Relaxed structures from a DFT study of P on O's site in HfZrO4 (P-1)

They can include metastable forms and reference structures, such as a clean host or a free molecule. Learned potentials proposed many of the starting structures, and made any amorphous part.

A periodic cell (Hf12O47PZr12, charge +2, atomic moments summing to 0.7 μB), relaxed in r2SCAN:
72
Lattice="-6.0065 5.1987 -5.2178 -6.0416 -5.2094 -5.2139 -3.3502 0.0228 10.493" pbc="T T T"
O -8.516 -0.818 -7.096
Zr -10.298 0.116 -6.639
Hf -7.408 -2.426 -6.317
Hf -7.433 2.776 -6.313
O -9.132 1.693 -6.072
O -10.924 -1.296 -5.284
O -6.362 -3.901 -5.133
O -11.42 1.247 -5.062
O -6.28 1.219 -5.099
O -8.15 -1.724 -4.441
O -8.161 3.441 -4.407
Hf -9.842 -2.835 -4.101
Hf -4.842 -2.68 -4.141
Hf -4.773 2.326 -4.12
Hf -9.861 2.381 -4.106
Zr -6.991 -0.218 -3.679
Zr -12.055 -0.227 -3.625
O -8.691 0.871 -3.397
O -10.473 -1.371 -2.666
O -5.386 -1.322 -2.697
O -5.295 3.842 -2.722
O -5.664 -3.851 -2.517
O -5.858 1.356 -2.484
O -10.974 1.345 -2.415
O -12.821 -0.977 -1.775
O -7.675 -0.916 -1.769
O -2.535 -0.866 -1.779
O -7.603 4.322 -1.805
Zr -14.608 0.114 -1.465
Zr -9.358 0.217 -1.473
Zr -4.262 0.22 -1.49
Hf -6.467 2.804 -1.063
Hf -6.47 -2.399 -1.045
O -8.153 1.736 -0.769
O -3.099 1.774 -0.821
O -8.155 -3.519 -0.746
O -4.914 -1.295 -0.09
O -10.016 -1.302 -0.036
O -10.4 1.294 0.184
O -5.378 1.266 0.154
P -13.053 0.146 0.555
O -7.22 -1.751 0.839
O -7.203 3.494 0.815
O -12.447 -1.606 0.876
Hf -8.911 -2.883 1.142
Hf -8.873 2.421 1.134
Zr -0.912 -0.249 1.49
Zr -10.831 -0.212 1.62
Zr -6.032 -0.24 1.554
O -2.601 0.894 1.818
O -7.765 -4.327 1.921
O -7.763 0.864 1.871
O -4.443 -1.365 2.534
O -9.6 3.832 2.538
O -9.471 -1.437 2.611
O -10.144 -3.871 2.761
O -10.04 1.337 2.799
O -4.925 1.342 2.762
O -6.731 -0.908 3.521
Zr -3.33 0.214 3.729
Zr -8.413 0.233 3.81
Hf -5.521 -2.382 4.207
Hf -5.529 2.787 4.16
O -7.25 1.731 4.521
O -7.218 -3.55 4.593
O -9.267 3.817 5.147
O -9.151 -1.285 5.188
O -4.02 -1.264 5.157
O -4.478 1.291 5.371
O -6.34 -1.827 6.168
Zr -5.176 -0.206 6.786
O -6.901 0.89 7.063

A periodic cell (Hf12O47PZr12, charge +1), relaxed in r2SCAN:
72
Lattice="-6.0065 5.1987 -5.2178 -6.0416 -5.2094 -5.2139 -3.3502 0.0228 10.493" pbc="T T T"
O -10.903 -0.964 -8.319
O -8.494 -0.776 -7.017
Zr -10.261 0.256 -6.595
Hf -7.402 -2.394 -6.344
Hf -7.367 2.821 -6.311
O -9.096 1.779 -6.031
O -10.971 -1.288 -5.35
O -6.457 -3.83 -5.126
O -6.248 1.282 -5.107
O -11.387 1.284 -5.023
O -8.157 -1.678 -4.416
O -8.12 3.495 -4.4
Hf -9.831 -2.81 -4.115
Hf -4.86 -2.651 -4.149
Hf -9.842 2.441 -4.092
Zr -6.989 -0.158 -3.708
Zr -12.06 -0.218 -3.627
O -8.679 0.931 -3.383
O -10.45 -1.351 -2.706
O -5.408 -1.226 -2.704
O -5.761 1.629 -2.491
O -5.778 -3.737 -2.431
O -10.99 1.37 -2.426
O -7.656 -0.821 -1.752
O -7.425 4.335 -1.823
O -12.712 -0.875 -1.676
O -2.517 -0.824 -1.75
Zr -9.414 0.216 -1.482
Zr -4.248 0.246 -1.516
Zr -14.461 0.222 -1.365
Hf -6.49 -2.334 -1.031
Hf -6.551 2.746 -0.921
O -8.141 -3.502 -0.753
O -3.11 1.811 -0.839
O -8.242 1.743 -0.73
O -9.936 -1.311 -0.079
O -4.904 -1.253 -0.084
O -10.539 1.239 0.174
O -5.39 1.273 0.167
O -7.196 -1.768 0.898
O -7.236 3.445 0.924
O -12.072 -2.074 0.977
Hf -8.911 -2.889 1.153
P -13.353 0.206 1.158
Hf -8.979 2.391 1.18
Zr -0.908 -0.166 1.451
Zr -10.95 -0.311 1.555
Zr -6.034 -0.214 1.587
O -7.789 0.846 1.835
O -2.609 0.899 1.812
O -7.769 -4.371 1.888
O -9.485 -1.422 2.595
O -4.421 -1.344 2.553
O -9.582 3.836 2.567
O -10.11 -3.873 2.761
O -10.078 1.335 2.773
O -4.88 1.35 2.766
O -6.688 -0.781 3.555
Zr -3.296 0.194 3.736
Zr -8.464 0.239 3.775
Hf -5.609 -2.388 4.214
Hf -5.503 2.776 4.188
O -7.415 -3.262 4.397
O -7.286 1.797 4.423
O -9.211 3.9 5.13
O -4.004 -1.31 5.165
O -9.202 -1.215 5.171
O -4.397 1.203 5.337
O -6.316 -1.862 6.2
Hf -7.937 2.375 6.306
Zr -5.13 -0.221 6.799
O -6.946 0.757 6.999

A periodic cell (Hf12O47PZr12, charge +1), relaxed in r2SCAN:
72
Lattice="-6.0065 5.1987 -5.2178 -6.0416 -5.2094 -5.2139 -3.3502 0.0228 10.493" pbc="T T T"
O -8.443 -0.773 -7.04
Zr -10.25 0.15 -6.694
Hf -7.372 -2.41 -6.323
Hf -7.386 2.821 -6.312
O -9.112 1.745 -6.099
O -10.886 -1.266 -5.299
O -6.378 -3.894 -5.118
O -6.288 1.241 -5.099
O -11.39 1.273 -5.075
O -8.119 -1.739 -4.42
O -8.125 3.45 -4.402
Hf -9.821 -2.816 -4.11
Hf -4.788 2.312 -4.094
Hf -9.837 2.404 -4.116
Zr -6.973 -0.221 -3.676
Zr -12.016 -0.217 -3.648
O -8.689 0.875 -3.408
O -10.44 -1.354 -2.671
O -5.369 -1.328 -2.7
O -5.324 3.811 -2.687
O -5.711 -3.831 -2.506
O -5.855 1.341 -2.476
O -10.979 1.35 -2.409
O -12.808 -1.011 -1.836
O -7.66 -0.89 -1.757
O -2.506 -0.831 -1.763
O -7.605 4.348 -1.791
Zr -9.35 0.247 -1.467
Zr -4.245 0.225 -1.492
Zr -14.474 0.191 -1.425
Hf -6.444 2.827 -1.068
Hf -6.456 -2.39 -1.047
O -8.165 -3.483 -0.757
O -8.132 1.76 -0.786
O -3.091 1.806 -0.849
O -4.899 -1.273 -0.092
O -10.025 -1.273 -0.034
O -5.358 1.285 0.151
O -10.358 1.356 0.177
P -12.991 0.033 0.723
O -7.167 3.507 0.792
O -7.198 -1.74 0.859
O -12.49 -1.641 0.999
Hf -8.853 2.472 1.132
Hf -8.897 -2.866 1.155
Zr -0.884 -0.22 1.503
Zr -6.018 -0.213 1.557
Zr -10.797 -0.136 1.62
O -2.615 0.882 1.8
O -7.746 -4.34 1.873
O -7.757 0.883 1.856
O -4.436 -1.361 2.527
O -9.569 3.87 2.549
O -9.436 -1.419 2.615
O -10.11 -3.855 2.761
O -9.999 1.389 2.804
O -4.916 1.38 2.764
O -6.657 -0.78 3.55
Zr -3.331 0.225 3.732
Zr -8.395 0.255 3.815
Hf -5.575 -2.385 4.214
Hf -5.519 2.806 4.161
O -7.406 -3.25 4.399
O -7.253 1.771 4.533
O -9.145 -1.244 5.206
O -4.012 -1.23 5.164
O -9.211 3.863 5.162
O -4.478 1.319 5.383
O -6.303 -1.865 6.202
Hf -8.176 -2.686 6.32
Zr -5.141 -0.197 6.797
O -6.906 0.859 7.046

A periodic cell (Hf24O95PZr24, charge -1), relaxed in r2SCAN:
144
Lattice="4.2063 -10.4216 -5.2528 -4.2767 -10.3946 5.2606 -6.9153 -0.0147 -10.4522" pbc="T T T"
Zr -3.497 -10.623 -14.167
O -2.548 -9.012 -12.935
O -4.296 -11.278 -12.24
O -4.324 -6.078 -12.243
Zr -0.898 -10.259 -12.008
Hf -3.155 -12.841 -11.544
Hf -3.153 -7.607 -11.544
O -4.91 -13.848 -11.276
O -4.879 -8.668 -11.26
O -6.821 -16.812 -10.603
O -6.715 -11.693 -10.556
O -1.569 -11.725 -10.573
O -6.695 -6.502 -10.551
O -6.708 -1.336 -10.56
O -2.049 -9.162 -10.351
O -3.96 -17.365 -9.66
O -3.895 -12.173 -9.639
O -3.877 -6.995 -9.627
Hf -5.792 -18.238 -9.444
Hf -5.629 -13.223 -9.354
Hf -0.476 -8.055 -9.409
Hf -5.616 -8.047 -9.356
Hf -5.531 -2.847 -9.346
Zr -2.697 -10.653 -8.95
Zr -2.723 -15.861 -8.946
Zr -7.92 -15.789 -8.919
Zr -7.844 -10.649 -8.91
Zr -2.683 -5.466 -8.945
Zr -7.808 -5.426 -8.913
O -4.459 -14.756 -8.672
O -4.443 -9.561 -8.663
O 0.691 -9.568 -8.705
O -4.47 -4.458 -8.689
O -1.113 -11.793 -7.97
O -1.095 -6.599 -7.978
O -6.318 -16.908 -7.948
O -6.239 -11.773 -7.939
O -6.25 -6.609 -7.93
O -6.273 -1.503 -7.866
O -6.763 -14.254 -7.71
O -1.622 -14.282 -7.736
O -6.76 -9.075 -7.708
O -1.606 -9.078 -7.738
O -6.714 -3.909 -7.704
O -3.44 -16.507 -7.03
O -3.407 -11.29 -7.017
O 1.699 -11.291 -7.044
O -3.393 -6.096 -7.007
O -8.49 -5.967 -6.969
O -8.521 -11.278 -6.945
Zr -0.026 -10.202 -6.765
Zr -5.169 -15.41 -6.746
Zr -5.145 -10.192 -6.748
Zr -5.145 -5.021 -6.734
Hf -2.273 -18.031 -6.324
Hf -7.378 -12.834 -6.268
Hf -2.248 -12.814 -6.32
O -9.29 -8.365 -6.283
Hf -7.423 -7.599 -6.315
Hf -2.221 -7.611 -6.318
O -4.005 -19.089 -6.08
O 1.124 -8.647 -6.081
O -3.955 -3.466 -6.059
O -3.955 -13.894 -6.043
O -9.129 -13.85 -6.027
O -3.936 -8.677 -6.039
O -0.701 -16.911 -5.354
O -0.683 -11.695 -5.351
O -5.836 -16.926 -5.336
O -5.748 -11.714 -5.331
O -5.816 -6.498 -5.318
O -0.67 -6.487 -5.345
O -6.247 -14.405 -5.121
O -1.161 -14.346 -5.122
O -6.238 -9.14 -5.121
O -1.151 -9.145 -5.111
O -6.265 -3.942 -5.094
O -1.134 -3.933 -5.114
O -3.026 -17.375 -4.435
O -2.987 -12.178 -4.408
O 2.127 -12.134 -4.424
O -2.98 -6.961 -4.41
O 2.117 -6.926 -4.445
O -2.958 -1.776 -4.409
O -7.911 -12.469 -4.284
Hf 0.421 -13.209 -4.157
Hf -4.703 -13.273 -4.132
Hf -4.7 -8.027 -4.143
Hf 0.434 -8.037 -4.142
Hf -4.686 -2.827 -4.135
P -9.027 -9.994 -4.031
Zr -1.821 -15.852 -3.724
Zr -6.759 -10.704 -3.704
Zr -1.809 -10.642 -3.706
Zr -1.789 -5.437 -3.702
O 1.563 -14.747 -3.466
O -3.556 -14.764 -3.43
O -3.547 -9.557 -3.424
O 1.608 -9.537 -3.449
O -3.532 -4.358 -3.435
O -0.252 -16.97 -2.747
O -5.251 -11.857 -2.653
O -0.226 -11.768 -2.73
O -5.346 -6.583 -2.715
O -0.21 -6.568 -2.723
O -0.771 -19.467 -2.516
O -5.879 -14.298 -2.48
O -0.74 -14.25 -2.504
O -5.833 -9.085 -2.492
O -0.714 -9.055 -2.495
O -0.721 -3.851 -2.489
O -2.569 -16.478 -1.811
O -2.511 -11.267 -1.764
O -2.51 -6.084 -1.772
O -7.583 -11.236 -1.741
Zr -4.283 -15.393 -1.497
Zr 0.849 -15.359 -1.545
Zr -4.244 -10.193 -1.479
Zr 0.888 -10.195 -1.534
Zr -4.244 -4.988 -1.499
Zr 0.859 -4.98 -1.502
Hf -1.416 -18.011 -1.123
Hf -6.492 -12.81 -1.054
Hf -1.365 -12.799 -1.071
Hf -1.341 -7.603 -1.067
Hf -1.332 -2.372 -1.07
O -3.094 -13.867 -0.79
O -3.063 -8.665 -0.784
O -3.057 -3.458 -0.8
O -4.92 -11.68 -0.062
O -0.442 -19.454 0.082
O -0.292 -14.298 0.129
O -5.387 -9.127 0.13
O -0.266 -9.137 0.126
O -0.228 -3.933 0.13
O -2.112 -12.167 0.842
O -2.086 -6.965 0.857
Hf -3.857 -13.193 1.125
Hf -3.805 -8.039 1.136
Zr -6.038 -10.622 1.562
O -2.71 -14.717 1.829
O -2.676 -9.595 1.801
O -4.465 -11.753 2.554
Zr -3.319 -10.144 3.828

A periodic cell (Hf24O95PZr24, charge +1), relaxed in r2SCAN:
144
Lattice="4.2063 -10.4216 -5.2528 -4.2767 -10.3946 5.2606 -6.9153 -0.0147 -10.4522" pbc="T T T"
Zr -3.583 -10.655 -14.228
O -2.399 -9.025 -12.979
O -4.278 -11.288 -12.283
O -4.346 -6.096 -12.253
Zr -0.957 -10.263 -11.947
Hf -3.172 -12.831 -11.559
Hf -3.161 -7.596 -11.54
O -4.883 -13.888 -11.268
O -4.849 -8.701 -11.262
O -6.773 -16.874 -10.577
O -6.714 -11.706 -10.564
O -1.589 -11.707 -10.593
O -6.699 -6.522 -10.553
O -6.791 -1.4 -10.594
O -2.053 -9.168 -10.357
O -3.905 -12.171 -9.658
O -3.949 -17.404 -9.588
O -3.886 -6.983 -9.647
Hf -5.83 -18.244 -9.354
Hf -5.637 -13.225 -9.356
Hf -5.618 -8.043 -9.364
Hf -0.492 -8.039 -9.405
Hf -5.568 -2.862 -9.371
Zr -7.936 -15.785 -8.915
Zr -2.746 -15.849 -8.926
Zr -7.852 -10.651 -8.916
Zr -2.715 -10.655 -8.938
Zr -7.832 -5.452 -8.923
Zr -2.692 -5.453 -8.944
O -4.475 -14.754 -8.66
O -4.444 -9.554 -8.663
O 0.664 -9.565 -8.718
O -4.466 -4.426 -8.679
O -1.129 -11.799 -7.982
O -1.107 -6.594 -7.98
O -6.168 -1.338 -7.984
O -6.343 -16.896 -7.916
O -6.253 -11.757 -7.941
O -6.241 -6.571 -7.932
O -1.634 -14.29 -7.735
O -6.779 -14.243 -7.71
O -1.618 -9.075 -7.744
O -6.751 -9.05 -7.688
O -6.73 -3.843 -7.718
O -8.609 -11.391 -7.063
O 1.675 -11.314 -7.071
O -3.448 -16.489 -7.007
O -3.416 -11.296 -7.022
O -8.565 -6.132 -6.98
O -3.402 -6.083 -7.011
Zr -5.133 -10.188 -6.755
Zr -0.044 -10.208 -6.77
Zr -5.182 -15.392 -6.732
Zr -5.132 -4.987 -6.745
Hf -2.289 -18.03 -6.328
Hf -7.404 -12.83 -6.276
Hf -2.252 -12.821 -6.321
Hf -7.303 -7.556 -6.287
Hf -2.225 -7.605 -6.327
O -4.035 -19.088 -6.123
O 1.128 -8.67 -6.076
O -3.969 -3.441 -6.071
O -9.13 -13.889 -6
O -3.972 -13.885 -6.04
O -3.938 -8.665 -6.043
O -9.026 -8.708 -5.882
O -0.716 -16.919 -5.35
O -0.691 -11.705 -5.356
O -5.85 -16.917 -5.332
O -5.766 -11.71 -5.333
O -5.811 -6.478 -5.315
O -0.667 -6.481 -5.348
O -6.278 -14.376 -5.109
O -1.188 -14.359 -5.117
O -6.196 -9.121 -5.099
O -1.157 -9.143 -5.116
O -6.273 -3.931 -5.1
O -1.161 -3.914 -5.138
P -8.897 -9.972 -4.665
O -3.01 -1.731 -4.472
O -3.037 -17.394 -4.436
O -2.997 -12.176 -4.415
O 2.078 -12.145 -4.436
O -2.976 -6.948 -4.422
O 2.122 -6.932 -4.448
O -8.012 -12.354 -4.289
Hf -4.698 -13.281 -4.135
Hf 0.384 -13.24 -4.144
Hf -4.666 -8.013 -4.124
Hf 0.418 -8.03 -4.149
Hf -4.701 -2.839 -4.134
Zr -1.838 -15.865 -3.72
Zr -6.691 -10.683 -3.721
Zr -1.809 -10.648 -3.716
Zr -1.794 -5.426 -3.713
O -3.57 -14.778 -3.435
O 1.571 -14.747 -3.427
O -3.548 -9.554 -3.423
O 1.61 -9.526 -3.445
O -3.535 -4.337 -3.435
O -0.256 -16.982 -2.733
O -5.266 -11.85 -2.67
O -0.228 -11.775 -2.731
O -5.361 -6.587 -2.711
O -0.219 -6.567 -2.73
O -0.792 -19.475 -2.523
O -5.89 -14.283 -2.487
O -0.747 -14.268 -2.502
O -5.84 -9.09 -2.489
O -0.708 -9.063 -2.498
O -0.734 -3.859 -2.508
O -7.663 -11.198 -1.862
O -2.577 -16.486 -1.807
O -2.522 -11.281 -1.792
O -2.531 -6.101 -1.798
Zr -4.298 -15.391 -1.503
Zr 0.836 -15.377 -1.534
Zr -4.234 -10.194 -1.477
Zr 0.875 -10.197 -1.531
Zr -4.266 -5.01 -1.504
Zr 0.841 -4.99 -1.507
Hf -1.432 -18.017 -1.115
Hf -6.521 -12.786 -1.088
Hf -1.373 -12.797 -1.084
Hf -1.349 -7.601 -1.08
Hf -1.397 -2.425 -1.097
O -3.097 -13.877 -0.797
O -3.053 -8.691 -0.768
O -3.089 -3.496 -0.779
O -4.954 -11.676 -0.091
O -0.417 -19.474 0.076
O -0.292 -14.319 0.121
O -5.397 -9.127 0.123
O -0.257 -9.139 0.122
O -0.266 -3.97 0.115
O -2.154 -12.115 0.785
O -2.114 -6.934 0.815
Hf -3.868 -13.202 1.085
Hf -3.827 -8.027 1.12
Zr -6.087 -10.616 1.527
O -2.71 -14.698 1.83
O -2.634 -9.49 1.885
O -4.503 -11.764 2.509
Zr -3.447 -10.288 3.727

A periodic cell (Hf24O95PZr24, charge +3), relaxed in r2SCAN:
144
Lattice="4.2063 -10.4216 -5.2528 -4.2767 -10.3946 5.2606 -6.9153 -0.0147 -10.4522" pbc="T T T"
Zr -3.695 -10.648 -14.27
O -2.212 -9.068 -13.039
O -4.135 -11.306 -12.328
O -4.316 -6.127 -12.265
Zr -0.841 -10.22 -11.832
Hf -3.106 -7.612 -11.564
Hf -3.242 -12.893 -11.425
O -4.787 -8.737 -11.27
O -4.932 -13.882 -11.234
O -6.757 -16.908 -10.56
O -6.684 -11.71 -10.558
O -1.609 -11.729 -10.622
O -6.684 -6.532 -10.568
O -6.774 -1.406 -10.63
O -2.019 -9.148 -10.339
O -3.871 -6.955 -9.68
O -3.932 -12.18 -9.6
Hf -5.744 -18.311 -9.471
Hf -5.678 -2.988 -9.452
Hf -5.593 -8.02 -9.37
Hf -0.469 -8.014 -9.362
Hf -5.673 -13.251 -9.334
Zr -2.731 -15.87 -8.918
Zr -7.913 -15.84 -8.927
Zr -7.848 -10.624 -8.918
Zr -2.724 -10.636 -8.92
Zr -7.868 -5.476 -8.911
Zr -2.681 -5.439 -8.949
O -4.481 -14.793 -8.682
O 0.666 -9.558 -8.705
O -4.413 -4.313 -8.666
O -4.439 -9.541 -8.641
O -5.867 -1.106 -8.275
O -6.311 -16.944 -7.969
O -1.144 -11.788 -7.984
O -1.115 -6.575 -7.968
O -6.242 -6.537 -7.951
O -6.262 -11.771 -7.921
O -1.636 -14.288 -7.741
O -6.776 -14.247 -7.721
O -1.627 -9.063 -7.73
O -6.739 -9.04 -7.7
O -6.713 -3.694 -7.734
O 1.675 -11.298 -7.066
O -3.435 -16.486 -6.995
O -8.561 -11.293 -6.979
O -3.43 -11.281 -7.002
O -3.427 -6.082 -7.03
O -8.508 -6.016 -6.938
Zr -0.055 -10.207 -6.768
Zr -5.171 -15.41 -6.745
Zr -5.149 -10.182 -6.732
Zr -5.139 -4.982 -6.738
Hf -7.349 -12.811 -6.352
Hf -2.244 -17.989 -6.289
Hf -2.259 -12.818 -6.324
Hf -7.377 -7.602 -6.294
Hf -2.245 -7.597 -6.322
O -3.965 -19.077 -6.058
O 1.124 -8.678 -6.067
O -9.164 -8.549 -6.09
O -9.078 -13.896 -5.976
O -3.994 -13.88 -6.045
O -3.978 -8.654 -6.029
O -3.949 -3.472 -6.027
O -0.697 -11.701 -5.354
O -5.829 -16.898 -5.337
O -0.688 -16.902 -5.325
O -5.826 -11.716 -5.281
O -5.823 -6.484 -5.314
O -0.679 -6.487 -5.346
O -6.328 -14.321 -5.103
O -1.19 -14.349 -5.123
O -6.287 -9.149 -5.071
O -1.175 -9.138 -5.109
O -6.282 -3.949 -5.095
O -1.132 -3.925 -5.115
O 2.079 -12.154 -4.466
O 2.114 -6.952 -4.455
O -3.017 -17.37 -4.409
O -2.996 -12.175 -4.409
O -8.238 -11.908 -4.432
O -2.986 -6.945 -4.417
O -2.994 -1.742 -4.428
O -8.104 -7.091 -4.298
Hf 0.371 -13.239 -4.151
Hf 0.39 -8.015 -4.16
Hf -4.689 -13.276 -4.137
P -9.184 -10.618 -4.061
Hf -4.68 -7.99 -4.133
Hf -4.693 -2.839 -4.123
Zr -1.828 -15.841 -3.706
Zr -1.811 -10.643 -3.71
Zr -1.796 -5.422 -3.702
Zr -6.604 -10.614 -3.576
O -3.571 -14.776 -3.43
O 1.563 -14.739 -3.423
O -3.572 -9.562 -3.418
O 1.595 -9.527 -3.444
O -3.527 -4.335 -3.42
O -0.246 -16.971 -2.714
O -5.243 -11.821 -2.66
O -0.199 -11.767 -2.728
O -5.345 -6.578 -2.697
O -0.21 -6.563 -2.734
O -0.776 -19.466 -2.509
O -5.876 -14.265 -2.48
O -0.75 -14.258 -2.504
O -5.822 -9.061 -2.45
O -0.685 -9.063 -2.486
O -0.705 -3.859 -2.509
O -2.566 -16.479 -1.79
O -7.583 -11.255 -1.775
O -2.488 -11.264 -1.764
O -2.51 -6.092 -1.781
Zr -4.282 -15.383 -1.491
Zr 0.814 -15.398 -1.537
Zr 0.892 -10.203 -1.514
Zr -4.25 -4.996 -1.499
Zr 0.871 -5.024 -1.543
Zr -4.183 -10.183 -1.434
Hf -1.443 -18.022 -1.112
Hf -1.358 -12.803 -1.073
Hf -1.331 -7.6 -1.081
Hf -1.397 -2.404 -1.149
Hf -6.481 -12.828 -1.025
O -3.092 -13.856 -0.792
O -3.039 -8.665 -0.76
O -3.081 -3.484 -0.787
O -4.926 -11.677 -0.073
O -0.41 -19.505 0.083
O -0.304 -14.348 0.117
O -5.373 -9.116 0.143
O -0.221 -9.142 0.114
O -0.267 -4.005 0.098
O -2.098 -12.147 0.833
O -2.089 -6.961 0.849
Hf -3.837 -13.196 1.112
Hf -3.826 -8.024 1.141
Zr -6.062 -10.611 1.54
O -2.681 -14.716 1.838
O -2.664 -9.548 1.827
O -4.491 -11.747 2.511
Zr -3.388 -10.191 3.76

A periodic cell (Hf24O95PZr24, atomic moments summing to 0.7 μB), relaxed in r2SCAN:
144
Lattice="4.2063 -10.4216 -5.2528 -4.2767 -10.3946 5.2606 -6.9153 -0.0147 -10.4522" pbc="T T T"
Zr -3.573 -10.639 -14.192
O -2.483 -9.021 -12.961
O -4.288 -11.281 -12.259
O -4.332 -6.087 -12.242
Zr -0.906 -10.25 -11.975
Hf -3.154 -12.827 -11.555
Hf -3.157 -7.609 -11.545
O -4.899 -13.845 -11.278
O -4.868 -8.686 -11.263
O -6.813 -16.832 -10.583
O -6.713 -11.699 -10.556
O -1.57 -11.716 -10.588
O -6.728 -1.338 -10.563
O -6.697 -6.509 -10.55
O -2.043 -9.17 -10.357
O -3.958 -17.44 -9.606
O -3.891 -12.178 -9.646
O -3.878 -7.003 -9.633
Hf -5.836 -18.251 -9.423
Hf -5.627 -13.226 -9.356
Hf -5.618 -8.045 -9.355
Hf -0.481 -8.049 -9.402
Hf -5.546 -2.869 -9.355
Zr -2.738 -15.871 -8.941
Zr -7.929 -15.788 -8.915
Zr -7.846 -10.656 -8.91
Zr -2.704 -10.655 -8.943
Zr -2.69 -5.469 -8.942
Zr -7.819 -5.433 -8.913
O -4.473 -14.776 -8.681
O -4.447 -9.564 -8.662
O 0.679 -9.572 -8.711
O -4.475 -4.461 -8.686
O -1.123 -11.801 -7.976
O -1.103 -6.604 -7.974
O -6.333 -16.911 -7.94
O -6.24 -11.775 -7.937
O -6.254 -6.598 -7.931
O -6.206 -1.403 -7.934
O -6.769 -14.254 -7.709
O -1.632 -14.294 -7.739
O -6.762 -9.073 -7.7
O -1.615 -9.081 -7.739
O -6.714 -3.86 -7.713
O -3.442 -16.504 -7.02
O -8.54 -11.309 -6.97
O -3.414 -11.297 -7.018
O 1.691 -11.298 -7.047
O -3.403 -6.097 -7.003
O -8.492 -5.978 -6.951
Zr -5.147 -10.197 -6.751
Zr -0.035 -10.208 -6.767
Zr -5.177 -15.413 -6.742
Zr -5.152 -5.022 -6.733
Hf -2.27 -18.029 -6.321
Hf -7.385 -12.838 -6.268
Hf -2.253 -12.822 -6.323
Hf -7.418 -7.603 -6.304
Hf -2.23 -7.616 -6.318
O -9.272 -8.402 -6.218
O -4.013 -19.087 -6.103
O 1.119 -8.657 -6.077
O -3.965 -3.467 -6.061
O -9.129 -13.865 -6.015
O -3.963 -13.901 -6.044
O -3.951 -8.677 -6.038
O -0.689 -11.702 -5.354
O -5.842 -16.929 -5.336
O -0.702 -16.916 -5.347
O -5.745 -11.728 -5.327
O -5.833 -6.502 -5.311
O -0.676 -6.49 -5.344
O -6.262 -14.4 -5.113
O -1.172 -14.355 -5.121
O -6.246 -9.153 -5.104
O -1.161 -9.149 -5.111
O -6.275 -3.943 -5.099
O -1.143 -3.933 -5.118
O -3.028 -17.388 -4.433
O -2.988 -12.188 -4.408
O 2.106 -12.144 -4.428
O -2.985 -6.965 -4.409
O 2.113 -6.934 -4.44
O -2.974 -1.772 -4.421
O -7.95 -12.428 -4.275
Hf 0.399 -13.226 -4.155
P -8.97 -10.037 -4.182
Hf -4.694 -13.295 -4.133
Hf -4.696 -8.026 -4.136
Hf 0.417 -8.032 -4.145
Hf -4.695 -2.839 -4.133
Zr -1.821 -15.863 -3.718
Zr -6.68 -10.721 -3.691
Zr -1.814 -10.649 -3.709
Zr -1.795 -5.437 -3.702
O 1.561 -14.749 -3.453
O -3.559 -14.783 -3.429
O -3.559 -9.569 -3.423
O 1.59 -9.539 -3.446
O -3.539 -4.359 -3.435
O -0.248 -16.976 -2.732
O -0.228 -11.774 -2.73
O -5.353 -6.592 -2.71
O -0.216 -6.569 -2.723
O -5.243 -11.875 -2.645
O -0.775 -19.472 -2.51
O -5.884 -14.304 -2.479
O -0.745 -14.259 -2.503
O -5.834 -9.096 -2.483
O -0.719 -9.058 -2.492
O -0.728 -3.855 -2.493
O -2.572 -16.488 -1.806
O -2.51 -11.271 -1.765
O -7.603 -11.236 -1.771
O -2.518 -6.09 -1.774
Zr -4.288 -15.398 -1.494
Zr 0.849 -15.36 -1.536
Zr -4.232 -10.196 -1.464
Zr 0.87 -10.197 -1.526
Zr -4.251 -4.995 -1.499
Zr 0.851 -4.987 -1.503
Hf -1.427 -18.017 -1.117
Hf -6.504 -12.814 -1.054
Hf -1.37 -12.804 -1.072
Hf -1.345 -7.602 -1.067
Hf -1.347 -2.386 -1.081
O -3.097 -13.874 -0.79
O -3.061 -8.669 -0.776
O -3.067 -3.468 -0.797
O -4.93 -11.681 -0.063
O -0.449 -19.471 0.096
O -0.287 -14.307 0.126
O -5.389 -9.129 0.135
O -0.264 -9.14 0.127
O -0.244 -3.943 0.125
O -2.12 -12.163 0.831
O -2.091 -6.96 0.858
Hf -3.862 -13.196 1.118
Hf -3.811 -8.04 1.14
Zr -6.05 -10.625 1.559
O -2.713 -14.715 1.833
O -2.668 -9.58 1.815
O -4.473 -11.757 2.548
Zr -3.338 -10.17 3.808
